Relaxed structures: I-43d Bi4Si3O12(100) on P42/mmc PtS(101)

1 cell of Bi4Si3O12(100) on 4 of PtS(101), with [010] along [1-2-1]; the film is strained by −2.8% and −4.0% in the plane and +1.9% along its normal. The learned potential PET-MAD placed the film on the substrate, for up to three pairs of terminations. DFT then relaxed up to 6 Å on each side of the interface, with the rest of the substrate held and the rest of the film rigid, and the same atoms of each slab alone.

The interface (32 Bi, 96 O, 64 Pt, 64 S and 24 Si atoms), relaxed in r2SCAN+rVV10:
280
Lattice="6.9529 7.0396 0 -6.9529 7.0396 0 0 0 60.48" pbc="T T F"
S 0 3.448 7.431
S -3.477 10.487 7.431
S -0.001 10.487 7.431
S 3.476 10.487 7.431
Pt -1.739 2.14 8.223
Pt 1.737 2.14 8.223
Pt -3.474 5.553 8.239
Pt 0.003 5.553 8.239
Pt 3.479 5.553 8.239
Pt -1.739 9.18 8.223
Pt 1.737 9.18 8.223
Pt 0.002 12.593 8.239
S 0.001 0.762 8.887
S -3.476 7.801 8.887
S 0.001 7.801 8.887
S 3.477 7.801 8.887
S -3.475 5.122 10.442
S 0.002 5.122 10.442
S 3.478 5.122 10.442
S 0.002 12.162 10.442
Pt 0 0.27 11.161
Pt -1.736 3.781 11.157
Pt 1.74 3.781 11.157
Pt -3.476 7.31 11.161
Pt 0 7.31 11.161
Pt 3.477 7.31 11.161
Pt -1.736 10.821 11.157
Pt 1.74 10.821 11.157
S 0.002 2.452 11.918
S -3.475 9.491 11.918
S 0.002 9.491 11.918
S 3.478 9.491 11.918
S -3.476 6.826 13.424
S 0 6.826 13.424
S 3.476 6.826 13.424
S 0 13.865 13.424
Pt 0 1.975 14.179
Pt -5.215 5.495 14.179
Pt -1.738 5.495 14.179
Pt 1.738 5.495 14.179
Pt 5.215 5.495 14.179
Pt -3.476 9.015 14.179
Pt 0 9.015 14.179
Pt 3.476 9.015 14.179
S -3.476 4.164 14.935
S 0 4.164 14.935
S 3.476 4.164 14.935
S 0 11.204 14.935
S 0 1.503 16.447
S -3.476 8.543 16.447
S 0 8.543 16.447
S 3.476 8.543 16.447
Pt -3.476 3.692 17.202
Pt 0 3.692 17.202
Pt 3.476 3.692 17.202
Pt -5.215 7.212 17.202
Pt -1.738 7.212 17.202
Pt 1.738 7.212 17.202
Pt 5.215 7.212 17.202
Pt 0 10.732 17.202
S -3.476 5.881 17.958
S 0 5.881 17.958
S 3.476 5.881 17.958
S 0 12.921 17.958
S 0 3.22 19.47
S -3.476 10.259 19.47
S 0 10.259 19.47
S 3.476 10.259 19.47
Pt -1.738 1.889 20.225
Pt 1.738 1.889 20.225
Pt -3.476 5.409 20.225
Pt 0 5.409 20.225
Pt 3.476 5.409 20.225
Pt -1.738 8.929 20.225
Pt 1.738 8.929 20.225
Pt 0 12.449 20.225
S 0 0.558 20.981
S -3.476 7.598 20.981
S 0 7.598 20.981
S 3.476 7.598 20.981
S -3.476 4.937 22.492
S 0 4.937 22.492
S 3.476 4.937 22.492
S 0 11.976 22.492
Pt 0 0.086 23.248
Pt -1.738 3.606 23.248
Pt 1.738 3.606 23.248
Pt -3.476 7.126 23.248
Pt 0 7.126 23.248
Pt 3.476 7.126 23.248
Pt -1.738 10.646 23.248
Pt 1.738 10.646 23.248
S 0 2.275 24.004
S -3.476 9.315 24.004
S 0 9.315 24.004
S 3.476 9.315 24.004
S -3.49 6.651 25.524
S -0.012 6.651 25.516
S 3.477 6.662 25.525
S 0.004 13.692 25.519
Pt -0.022 1.804 26.255
Pt -1.753 5.322 26.299
Pt 1.739 5.325 26.285
Pt 5.215 5.336 26.323
Pt -0.013 8.849 26.272
Pt -3.471 8.852 26.256
Pt 3.472 8.851 26.295
Pt -5.22 5.335 26.358
S -0.012 3.989 27.006
S -0.009 11.025 27.029
S -3.486 3.979 27.124
S 3.487 3.998 27.067
S -0.047 1.295 28.507
S -3.525 8.324 28.478
S -0.007 8.361 28.532
S 3.474 8.341 28.555
Pt -5.246 6.925 29.105
Pt -0.066 3.542 29.202
Pt 3.262 3.467 29.228
Pt 5.168 6.933 29.212
Pt -1.754 7.03 29.21
Pt 1.732 7.002 29.224
Pt -0.029 10.553 29.214
Pt -3.359 3.495 29.341
S -3.458 5.687 29.969
S -0.013 5.699 29.978
S -0.031 12.662 29.981
S 3.399 5.63 30.063
O -4.209 9.662 31.005
O -0.09 3.071 31.177
O 3.968 9.977 31.333
Si 1.358 2.483 31.739
O 0.896 0.991 32.23
Bi 5.387 7.859 32.263
Bi -4.918 6.161 32.375
Bi -0.127 5.002 32.677
O 1.66 9.984 32.714
Si 3.281 10.218 32.769
O 1.373 3.493 33.048
O -3.446 7.485 32.977
O 4.394 6.104 33.1
O 1.688 6.148 33.202
O -0.791 7.584 33.219
O -3.391 4.603 33.536
O 4.034 9.048 33.676
Bi 1.099 8.334 33.948
Si 3.093 5.921 34.024
Si -2.23 7.73 33.984
O -5.557 6.157 34.543
O 6.177 7.674 34.465
O -2.418 9.205 34.639
O 3.274 4.524 34.844
Bi 2.085 2.646 35.015
Bi -1.455 11.112 34.956
O -2.262 6.697 35.271
O 3.023 7.03 35.256
Si -6.676 6.906 35.443
O 0.581 4.095 35.528
O 0.122 9.677 35.57
Bi -3.689 5.143 35.729
Bi 4.499 8.598 35.87
O 2.623 9.732 36.008
O -1.943 3.922 36.056
O 0.914 0.982 36.429
O -0.465 12.82 36.37
Si -0.487 4.235 36.72
Si 1.214 9.534 36.772
O -1.889 10.757 37.067
O 2.517 3.001 37.169
O -0.289 5.715 37.382
O 0.963 8.056 37.379
Bi 2.094 6.202 37.57
Bi -1.418 7.569 37.573
O -0.376 3.196 37.978
Si -3.14 10.41 38.045
O 1.052 10.572 37.977
O -2.972 6.147 38.114
O 3.647 7.626 38.109
Bi 1.029 1.615 38.519
Bi -0.35 12.155 38.522
O -5.463 6.245 38.719
O 6.142 7.523 38.718
O 3.432 4.649 38.972
O -2.756 9.132 38.971
Si -4.001 5.994 39.36
Si 4.679 7.775 39.355
O 1.585 6.434 39.715
O -0.903 7.331 39.715
O -3.786 4.524 40.003
O 4.464 9.244 40.001
Bi -1.388 4.061 40.183
Bi 2.063 9.708 40.183
O 4.488 6.737 40.593
O -3.811 7.033 40.599
O 0.186 2.668 40.707
Si 0.34 6.882 40.654
O 0.491 11.104 40.709
Bi 3.12 5.132 41.123
Bi -2.441 8.639 41.121
O -4.281 9.743 41.311
O -1.994 11.062 41.313
O -0.103 5.631 41.59
O 0.78 8.132 41.591
Si 1.209 2.485 41.957
Si -0.532 11.285 41.96
O -1.869 3.754 42.329
O 2.539 10.026 42.332
O 0.963 1.016 42.594
O -0.289 12.754 42.598
Bi -4.859 6.202 42.786
Bi 5.534 7.569 42.789
O 1.052 3.533 43.193
O -0.376 10.236 43.194
Si -3.14 3.37 43.261
O 3.981 6.147 43.329
O -3.306 7.626 43.325
Bi -0.35 5.115 43.738
Bi 1.029 8.655 43.735
O 1.49 6.245 43.935
O -0.81 7.523 43.934
O -3.521 4.649 44.188
O 4.197 9.132 44.186
Si 2.952 5.994 44.576
Si -2.274 7.775 44.571
O -5.368 6.435 44.931
O 6.05 7.331 44.931
O 3.166 4.524 45.219
O -2.489 9.244 45.217
Bi 2.063 2.668 45.398
Bi -1.388 11.1 45.399
O -2.464 6.737 45.809
O 3.142 7.033 45.815
O 0.491 4.064 45.925
Si -6.612 6.882 45.869
O 0.186 9.707 45.923
Bi -3.832 5.132 46.339
Bi 4.512 8.639 46.337
O -1.994 4.023 46.529
O 2.672 9.743 46.526
O 0.78 1.092 46.807
O -0.103 12.671 46.806
Si -0.528 4.32 47.146
Si 1.212 9.513 47.175
O 2.498 3.041 47.508
O -0.325 5.837 47.609
O -1.846 10.79 47.606
O 0.975 8.056 47.794
Bi -1.353 7.722 48.031
Bi 2.076 6.108 48.137
O 1.054 10.553 48.426
O -0.343 3.364 48.464
Si -3.168 10.392 48.497
O 3.51 7.708 48.734
Bi 1.113 1.58 48.88
O -5.218 6.223 48.912
O 6.128 7.607 48.925
Bi -0.306 12.209 48.956
O -2.534 6.098 49.105
O -3.009 8.973 49.263
O 3.363 4.643 49.386
Si 4.755 7.874 49.785
O 0.962 5.842 50.009
Si -3.989 6.087 49.996
O -0.476 8.149 50.088
Bi -1.464 4.396 50.345
O 4.648 9.348 50.448
Bi 1.997 9.69 50.548
O -3.675 4.585 50.605
O 4.835 6.728 50.913
Si 0.394 6.997 50.992
O -1.806 10.692 50.975
O -4.167 7.198 51.102
O 0.706 11.165 51.432
Bi -2.195 8.373 51.591
Bi 3.799 5.185 51.731
O 1.638 7.768 51.679
O -0.879 6.362 51.808
Si -0.681 10.83 52.251
O -0.668 9.368 52.897
O -1.437 12.021 53.047

The strained slab of I-43d Bi4Si3O12(100) alone (32 Bi, 96 O and 24 Si atoms), relaxed in r2SCAN+rVV10:
152
Lattice="6.9529 7.0396 0 -6.9529 7.0396 0 0 0 35.84" pbc="T T F"
O -5.332 8.588 6.878
O 3.343 9.943 7.328
O -0.776 3.073 7.445
Bi 4.718 8.316 7.728
Si 0.619 2.343 7.835
Bi -5.2 6.784 8.212
O 3.687 6.567 8.74
O 0.092 1.079 8.803
O 1.294 3.483 8.825
Si 3.087 10.48 8.824
O -3.659 7.887 9.087
O -0.986 8.05 9.101
O 1.486 10.485 9.129
Bi -0.361 4.739 9.4
O -3.319 4.852 9.409
O 1.238 6.087 9.591
O 4.066 9.295 9.606
Bi 0.949 8.527 9.822
Si 2.839 6.063 9.987
Si -2.323 7.932 9.995
O -5.578 6.414 10.383
O 3.255 4.625 10.657
Bi 2.148 2.629 10.905
O 5.656 6.854 10.91
O -2.54 9.289 10.887
Bi -1.451 11.238 10.959
O -2.201 6.726 11.103
O 2.863 7.135 11.261
O 0.393 4.037 11.389
O 0.03 9.57 11.539
Si 0.221 13.825 11.47
Bi -3.786 5.231 11.555
Bi 4.436 8.572 11.747
O 2.559 9.809 11.903
O -2.035 4.039 12.026
O 0.698 1.058 12.312
O 0.153 12.461 12.379
Si -0.591 4.248 12.701
Si 1.193 9.544 12.711
O -1.92 10.906 13.027
O 2.521 3.009 13.077
O -0.291 5.718 13.326
O 0.961 8.059 13.322
Bi 2.092 6.205 13.514
Bi -1.421 7.573 13.517
O -0.378 3.2 13.922
O 1.05 10.576 13.921
Si -3.142 10.413 13.989
O -2.974 6.151 14.057
O 3.644 7.629 14.053
Bi 1.026 1.619 14.463
Bi -0.352 12.158 14.466
O -5.466 6.248 14.663
O 6.14 7.527 14.662
O 3.429 4.652 14.916
O -2.758 9.135 14.914
Si -4.003 5.998 15.304
Si 4.677 7.779 15.299
O 1.583 6.438 15.659
O -0.905 7.335 15.659
O -3.789 4.527 15.947
O 4.461 9.248 15.945
Bi -1.39 4.064 16.127
Bi 2.06 9.711 16.127
O 4.486 6.74 16.537
O -3.814 7.036 16.543
Si 0.338 6.885 16.597
O 0.184 2.671 16.651
O 0.489 11.107 16.653
Bi 3.118 5.135 17.067
Bi -2.444 8.642 17.065
O 2.67 2.707 17.254
O -1.997 11.066 17.257
O -0.105 5.635 17.534
O 0.778 8.135 17.535
Si 1.206 2.489 17.901
Si -0.534 11.289 17.904
O -1.871 3.758 18.272
O 2.536 10.03 18.276
O 0.961 1.02 18.538
O -0.291 12.758 18.541
Bi -4.861 6.205 18.73
Bi 5.532 7.573 18.733
O 1.05 3.536 19.136
O -0.378 10.239 19.138
Si -3.142 3.373 19.204
O 3.979 6.151 19.273
O -3.308 7.629 19.269
Bi -0.352 5.118 19.682
Bi 1.026 8.658 19.679
O 1.487 6.248 19.879
O -0.813 7.527 19.877
O -3.524 4.652 20.131
O 4.195 9.135 20.13
Si 2.949 5.998 20.52
Si -2.276 7.779 20.515
O -5.37 6.438 20.875
O 6.047 7.335 20.875
O 3.164 4.527 21.163
O -2.491 9.248 21.161
Bi 2.06 2.672 21.342
Bi -1.39 11.104 21.343
O -2.467 6.74 21.753
Si -6.615 6.885 21.813
O 3.139 7.036 21.759
O 0.489 4.067 21.869
O 0.183 9.711 21.867
Bi -3.835 5.135 22.283
Bi 4.509 8.642 22.281
O -1.997 4.026 22.473
O 2.67 9.746 22.47
O -0.105 12.674 22.75
O 0.778 1.096 22.751
Si -0.531 4.323 23.09
Si 1.21 9.517 23.119
O 2.495 3.044 23.451
O -1.848 10.794 23.55
O -0.328 5.84 23.553
O 0.972 8.059 23.738
Bi -1.355 7.726 23.975
Bi 2.074 6.112 24.081
O -0.345 3.368 24.408
Si -3.171 10.395 24.441
O 1.051 10.557 24.37
O 3.508 7.711 24.677
Bi 1.11 1.584 24.824
O -5.22 6.226 24.855
O 6.126 7.611 24.869
Bi -0.308 12.212 24.9
O -2.536 6.101 25.049
O -3.012 8.976 25.207
O 3.361 4.646 25.33
Si 4.753 7.878 25.728
Si -3.992 6.09 25.94
O 0.959 5.845 25.953
O -0.479 8.153 26.032
Bi -1.466 4.4 26.289
O 4.646 9.351 26.391
O -3.678 4.589 26.549
Bi 1.994 9.693 26.492
O 4.833 6.732 26.857
Si 0.392 7 26.935
O -1.808 10.695 26.918
O -4.169 7.201 27.046
O 0.703 11.168 27.376
Bi -2.197 8.376 27.535
O 1.635 7.772 27.623
Bi 3.796 5.188 27.675
O -0.882 6.365 27.752
Si -0.683 10.833 28.195
O -0.67 9.371 28.841
O -1.439 12.025 28.991
